Relaxed structures from a DFT study of CH3C(CH3)N adsorbed on Ni/Si-terminated NiSi(010) (axes b < a < c)

They can include metastable forms and reference structures, such as a clean host or a free molecule. Learned potentials proposed many of the starting structures, and made any amorphous part.

A slab (C3H6NNi40Si40), relaxed in rev-vdW-DF2 with the first 32 atoms held:
90
Lattice="11.2008 0 0 -5.6004 10.3126 0 0 0 25" pbc="T T F"
Ni 1.742 0.04 6
Ni 7.342 0.04 6
Si -0.473 0.931 6
Si 5.128 0.931 6
Ni 1.058 2.618 6
Ni 6.659 2.618 6
Si 3.273 3.509 6
Si 8.873 3.509 6
Ni 1.742 5.196 6
Ni 7.343 5.196 6
Si -0.473 6.087 6
Si 5.128 6.087 6
Ni 1.058 7.774 6
Ni 6.659 7.774 6
Si -2.328 8.666 6
Si 3.273 8.666 6
Si 2.328 1.647 7.682
Si 7.928 1.647 7.682
Ni -1.058 2.538 7.682
Ni 4.542 2.538 7.682
Si 0.473 4.225 7.682
Si 6.073 4.225 7.682
Ni -1.742 5.117 7.682
Ni 3.858 5.117 7.682
Si -3.273 6.803 7.682
Si 2.328 6.803 7.682
Ni -1.058 7.695 7.682
Ni 4.542 7.695 7.682
Si 0.473 9.382 7.682
Si 6.073 9.382 7.682
Ni -1.742 10.273 7.682
Ni 3.858 10.273 7.682
Ni 7.345 0.046 9.347
Si 5.154 0.946 9.328
Si -0.45 0.968 9.323
Ni 6.67 2.646 9.341
Si 3.26 3.534 9.33
Ni 7.361 5.202 9.349
Si 3.258 8.641 9.35
Ni 1.738 0.046 9.376
Ni 1.051 2.643 9.368
Si 8.904 3.517 9.387
Ni 1.737 5.202 9.355
Si -0.47 6.075 9.366
Si 5.129 6.104 9.364
Ni 1.059 7.774 9.388
Ni 6.658 7.779 9.37
Si -2.338 8.656 9.351
Ni 3.854 10.301 10.913
Si 2.37 1.679 11.009
Si 7.923 1.671 11.026
Ni 4.535 2.568 10.962
Si 6.074 4.241 11.024
Ni 3.884 5.114 11.034
Si -3.244 6.767 11.044
Ni -1.05 7.676 11.037
Si 0.415 9.394 11.009
Si 6.033 9.366 11.026
Ni -1.735 10.279 10.966
Ni -1.093 2.525 11.139
Si 0.486 4.198 11.082
Ni -1.693 5.107 11.089
Si 2.338 6.763 11.056
Ni 4.494 7.709 11.094
Ni 1.792 0.067 12.486
Ni 7.219 0.138 12.516
Ni 6.672 7.797 12.545
Ni 1.082 2.589 12.597
Ni 6.612 2.657 12.566
Ni 1.783 5.198 12.613
Ni 7.32 5.227 12.602
Ni 1.143 7.879 12.571
Si -0.373 0.796 12.659
Si 5.075 0.969 12.675
Si 3.228 3.426 12.701
Si 8.743 3.489 12.725
Si -0.309 6.114 12.684
Si 5.202 6.071 12.677
Si -2.399 8.633 12.652
Si 3.267 8.886 12.675
N 4.276 9.997 13.864
C 4.17 10.124 15.156
H 2.936 8.358 15.348
H 0.124 1.288 15.366
H 9.702 1.828 15.841
C 10.397 0.968 15.865
C 3.393 9.142 15.967
H 2.598 9.661 16.529
H 4.057 8.676 16.713
H 10.601 0.73 16.917

A slab (C3H6NNi40Si40), relaxed in rev-vdW-DF2 with the first 32 atoms held:
90
Lattice="11.2008 0 0 -5.6004 10.3126 0 0 0 25" pbc="T T F"
Ni 1.742 0.04 6
Ni 7.342 0.04 6
Si -0.473 0.931 6
Si 5.128 0.931 6
Ni 1.058 2.618 6
Ni 6.659 2.618 6
Si 3.273 3.509 6
Si 8.873 3.509 6
Ni 1.742 5.196 6
Ni 7.343 5.196 6
Si -0.473 6.087 6
Si 5.128 6.087 6
Ni 1.058 7.774 6
Ni 6.659 7.774 6
Si -2.328 8.666 6
Si 3.273 8.666 6
Si 2.328 1.647 7.682
Si 7.928 1.647 7.682
Ni -1.058 2.538 7.682
Ni 4.542 2.538 7.682
Si 0.473 4.225 7.682
Si 6.073 4.225 7.682
Ni -1.742 5.117 7.682
Ni 3.858 5.117 7.682
Si -3.273 6.803 7.682
Si 2.328 6.803 7.682
Ni -1.058 7.695 7.682
Ni 4.542 7.695 7.682
Si 0.473 9.382 7.682
Si 6.073 9.382 7.682
Ni -1.742 10.273 7.682
Ni 3.858 10.273 7.682
Ni 7.361 0.046 9.349
Si 3.257 3.485 9.349
Ni 1.744 5.203 9.347
Si -0.446 6.102 9.328
Si 5.151 6.124 9.322
Ni 1.07 7.802 9.341
Si -2.34 8.691 9.33
Ni 1.737 0.046 9.355
Si -0.47 0.919 9.366
Si 5.129 0.948 9.364
Ni 1.059 2.617 9.389
Ni 6.658 2.623 9.37
Si 8.863 3.5 9.351
Ni 7.339 5.203 9.376
Ni 6.651 7.8 9.368
Si 3.303 8.673 9.387
Ni 3.854 5.145 10.911
Si 7.955 1.612 11.045
Ni -1.051 2.52 11.038
Si 0.414 4.238 11.008
Si 6.034 4.21 11.026
Ni -1.734 5.122 10.966
Si -3.23 6.836 11.008
Si 2.323 6.827 11.025
Ni -1.065 7.725 10.961
Si 0.473 9.397 11.024
Ni -1.716 10.271 11.035
Si 2.338 1.607 11.056
Ni 4.493 2.554 11.095
Ni 4.507 7.681 11.138
Si 6.085 9.354 11.082
Ni 3.907 10.264 11.089
Ni 6.672 2.642 12.546
Ni 7.393 5.224 12.486
Ni 1.616 5.295 12.515
Ni 1.784 0.041 12.612
Ni 7.319 0.071 12.602
Ni 1.142 2.723 12.571
Ni 6.683 7.746 12.597
Ni 1.011 7.812 12.566
Si 5.201 0.916 12.676
Si -0.309 0.958 12.683
Si 8.802 3.477 12.653
Si 3.267 3.731 12.674
Si 5.228 5.953 12.656
Si -0.528 6.127 12.677
Si -2.371 8.581 12.701
Si 3.142 8.647 12.724
N 4.266 4.855 13.862
C 4.129 5.011 15.147
H 2.918 3.23 15.35
H 5.669 6.503 15.355
C 4.733 6.187 15.843
H 4.034 7.042 15.786
C 3.328 4.047 15.959
H 2.493 4.575 16.451
H 3.957 3.628 16.761
H 4.918 5.973 16.905

A slab (C3H6NNi40Si40), relaxed in rev-vdW-DF2 with the first 32 atoms held:
90
Lattice="11.2008 0 0 -5.6004 10.3126 0 0 0 25" pbc="T T F"
Ni 1.742 0.04 6
Ni 7.342 0.04 6
Si -0.473 0.931 6
Si 5.128 0.931 6
Ni 1.058 2.618 6
Ni 6.659 2.618 6
Si 3.273 3.509 6
Si 8.873 3.509 6
Ni 1.742 5.196 6
Ni 7.343 5.196 6
Si -0.473 6.087 6
Si 5.128 6.087 6
Ni 1.058 7.774 6
Ni 6.659 7.774 6
Si -2.328 8.666 6
Si 3.273 8.666 6
Si 2.328 1.647 7.682
Si 7.928 1.647 7.682
Ni -1.058 2.538 7.682
Ni 4.542 2.538 7.682
Si 0.473 4.225 7.682
Si 6.073 4.225 7.682
Ni -1.742 5.117 7.682
Ni 3.858 5.117 7.682
Si -3.273 6.803 7.682
Si 2.328 6.803 7.682
Ni -1.058 7.695 7.682
Ni 4.542 7.695 7.682
Si 0.473 9.382 7.682
Si 6.073 9.382 7.682
Ni -1.742 10.273 7.682
Ni 3.858 10.273 7.682
Ni 1.761 0.046 9.349
Si 8.858 3.485 9.35
Ni 7.345 5.203 9.347
Si -0.451 6.124 9.323
Si 5.155 6.102 9.328
Ni 6.67 7.802 9.342
Si 3.26 8.69 9.33
Ni 7.337 0.046 9.356
Si -0.471 0.947 9.364
Si 5.13 0.918 9.366
Ni 1.058 2.622 9.37
Ni 6.66 2.617 9.389
Si 3.263 3.5 9.351
Ni 1.738 5.202 9.376
Ni 1.051 7.799 9.368
Si -2.297 8.673 9.388
Ni -1.747 5.145 10.914
Si 2.357 1.611 11.044
Ni 4.551 2.52 11.037
Si 0.433 4.21 11.025
Si 6.016 4.238 11.009
Ni 3.867 5.122 10.965
Si -3.278 6.826 11.027
Si 2.371 6.836 11.008
Ni 4.535 7.724 10.961
Si 6.074 9.398 11.024
Ni 3.884 10.27 11.034
Si 7.939 1.607 11.057
Ni -1.107 2.553 11.094
Ni -1.093 7.681 11.139
Si 0.486 9.353 11.082
Ni -1.692 10.263 11.089
Ni 1.073 2.64 12.544
Ni 1.793 5.223 12.484
Ni 7.219 5.294 12.518
Ni 7.384 0.04 12.613
Ni 1.719 0.071 12.602
Ni 6.744 2.723 12.572
Ni 1.082 7.744 12.597
Ni 6.612 7.813 12.566
Si -0.399 0.915 12.677
Si 5.292 0.958 12.683
Si 3.201 3.477 12.651
Si 8.869 3.731 12.676
Si -0.372 5.95 12.659
Si 5.075 6.125 12.675
Si -2.458 8.646 12.725
Si 3.229 8.581 12.701
N -1.313 4.831 13.866
C -1.393 4.937 15.161
H 8.555 3.184 15.347
H 0.153 6.427 15.351
C -0.75 6.08 15.878
H -1.456 6.93 15.911
C 9.052 3.938 15.972
H 8.296 4.446 16.592
H -1.456 3.432 16.665
H -0.499 5.811 16.913

A slab (C3H6NNi40Si40), relaxed in rev-vdW-DF2 with the first 32 atoms held:
90
Lattice="11.2008 0 0 -5.6004 10.3126 0 0 0 25" pbc="T T F"
Ni 1.742 0.04 6
Ni 7.342 0.04 6
Si -0.473 0.931 6
Si 5.128 0.931 6
Ni 1.058 2.618 6
Ni 6.659 2.618 6
Si 3.273 3.509 6
Si 8.873 3.509 6
Ni 1.742 5.196 6
Ni 7.343 5.196 6
Si -0.473 6.087 6
Si 5.128 6.087 6
Ni 1.058 7.774 6
Ni 6.659 7.774 6
Si -2.328 8.666 6
Si 3.273 8.666 6
Si 2.328 1.647 7.682
Si 7.928 1.647 7.682
Ni -1.058 2.538 7.682
Ni 4.542 2.538 7.682
Si 0.473 4.225 7.682
Si 6.073 4.225 7.682
Ni -1.742 5.117 7.682
Ni 3.858 5.117 7.682
Si -3.273 6.803 7.682
Si 2.328 6.803 7.682
Ni -1.058 7.695 7.682
Ni 4.542 7.695 7.682
Si 0.473 9.382 7.682
Si 6.073 9.382 7.682
Ni -1.742 10.273 7.682
Ni 3.858 10.273 7.682
Ni 6.642 2.635 9.341
Si 8.837 3.51 9.331
Si -0.459 6.087 9.327
Ni 1.063 7.768 9.322
Ni 6.63 7.78 9.341
Si -2.365 8.691 9.327
Si 3.261 8.674 9.339
Ni 1.742 0.067 9.373
Ni 7.343 0.057 9.367
Si -0.461 0.95 9.357
Si 5.127 0.939 9.358
Ni 1.086 2.638 9.41
Si 3.292 3.53 9.358
Ni 1.758 5.196 9.376
Ni 7.327 5.207 9.357
Si 5.111 6.061 9.383
Ni -1.092 7.7 10.945
Ni 4.54 2.545 10.999
Ni -1.109 2.551 10.999
Si 0.393 4.271 11.013
Ni -1.764 5.141 10.976
Si -3.278 6.829 11.012
Si 2.34 6.778 11.044
Ni 4.52 7.685 11.009
Si 0.461 9.33 10.963
Si 6.041 9.366 11.016
Ni 3.849 10.284 11.015
Si 2.395 1.669 11.09
Si 7.908 1.687 11.052
Si 6.116 4.194 11.082
Ni -1.707 10.281 11.071
Ni 3.901 5.077 11.17
Ni 1.741 0.047 12.531
Ni 7.327 0.029 12.481
Ni 0.981 2.68 12.47
Si -0.386 0.9 12.616
Ni 1.622 5.27 12.573
Ni 7.386 5.28 12.59
Ni 1.022 7.798 12.553
Ni 6.691 7.843 12.584
Ni 6.659 2.633 12.703
Si 8.78 3.508 12.65
Si -0.522 6.114 12.693
Si 5.258 6.129 12.654
Si -2.354 8.616 12.684
Si 3.18 8.619 12.657
Si 5.211 0.727 12.771
Si 3.088 3.536 12.767
N 5.107 2.125 13.745
C 4.036 2.851 14.374
H 2.718 1.099 14.551
H 5.304 4.584 14.778
C 3.123 1.914 15.174
C 4.552 3.962 15.285
H 2.272 2.465 15.601
H 3.729 4.611 15.623
H 3.704 1.46 15.995
H 5.034 3.514 16.171

A slab (C3H6NNi40Si40), relaxed in rev-vdW-DF2 with the first 32 atoms held:
90
Lattice="11.2008 0 0 -5.6004 10.3126 0 0 0 25" pbc="T T F"
Ni 1.742 0.04 6
Ni 7.342 0.04 6
Si -0.473 0.931 6
Si 5.128 0.931 6
Ni 1.058 2.618 6
Ni 6.659 2.618 6
Si 3.273 3.509 6
Si 8.873 3.509 6
Ni 1.742 5.196 6
Ni 7.343 5.196 6
Si -0.473 6.087 6
Si 5.128 6.087 6
Ni 1.058 7.774 6
Ni 6.659 7.774 6
Si -2.328 8.666 6
Si 3.273 8.666 6
Si 2.328 1.647 7.682
Si 7.928 1.647 7.682
Ni -1.058 2.538 7.682
Ni 4.542 2.538 7.682
Si 0.473 4.225 7.682
Si 6.073 4.225 7.682
Ni -1.742 5.117 7.682
Ni 3.858 5.117 7.682
Si -3.273 6.803 7.682
Si 2.328 6.803 7.682
Ni -1.058 7.695 7.682
Ni 4.542 7.695 7.682
Si 0.473 9.382 7.682
Si 6.073 9.382 7.682
Ni -1.742 10.273 7.682
Ni 3.858 10.273 7.682
Ni 1.032 2.634 9.328
Ni 6.659 2.62 9.345
Si 3.251 3.53 9.331
Si 8.863 3.509 9.347
Si -0.46 6.116 9.348
Ni 1.741 0.045 9.351
Ni 7.353 0.042 9.374
Si -0.482 0.93 9.361
Si 5.154 0.913 9.352
Ni 1.746 5.21 9.379
Ni 7.342 5.203 9.36
Si 5.134 6.09 9.37
Ni 1.07 7.796 9.372
Ni 6.654 7.794 9.355
Si -2.33 8.678 9.354
Si 3.284 8.675 9.362
Ni 4.534 2.527 10.932
Si 2.305 1.661 10.97
Ni -1.088 2.519 11.026
Si 0.436 4.206 11.028
Ni -1.738 5.139 11
Si -3.278 6.806 11.023
Si 2.366 6.791 11.049
Ni -1.071 7.717 11.039
Ni 4.539 7.712 11.047
Ni -1.697 10.288 11.041
Si 7.929 1.646 11.05
Si 6.1 4.174 11.054
Ni 3.904 5.098 11.071
Si -5.088 9.397 11.078
Si 0.464 9.409 11.074
Ni 3.872 10.281 11.07
Ni 1.044 2.646 12.55
Ni 1.897 0.137 12.644
Si 8.814 3.535 12.637
Ni 1.744 5.189 12.558
Ni 7.349 5.246 12.575
Si -0.382 6.045 12.645
Ni 1.072 7.787 12.558
Ni 6.652 7.807 12.594
Ni 7.328 0.057 12.712
Si -0.325 0.87 12.688
Ni 6.719 2.629 12.652
Si 3.201 3.43 12.721
Si 5.217 6.065 12.684
Si -2.43 8.576 12.674
Si 3.195 8.639 12.695
Si 4.284 1.273 12.925
N 5.907 1.223 13.714
C 6.475 0.409 14.636
H -0.713 9.235 14.649
H 8.242 1.656 14.887
C 0.065 9.646 15.308
C 7.64 0.927 15.446
H 0.706 8.823 15.651
H 8.282 0.106 15.792
H -0.435 10.077 16.197
H 7.233 1.441 16.34
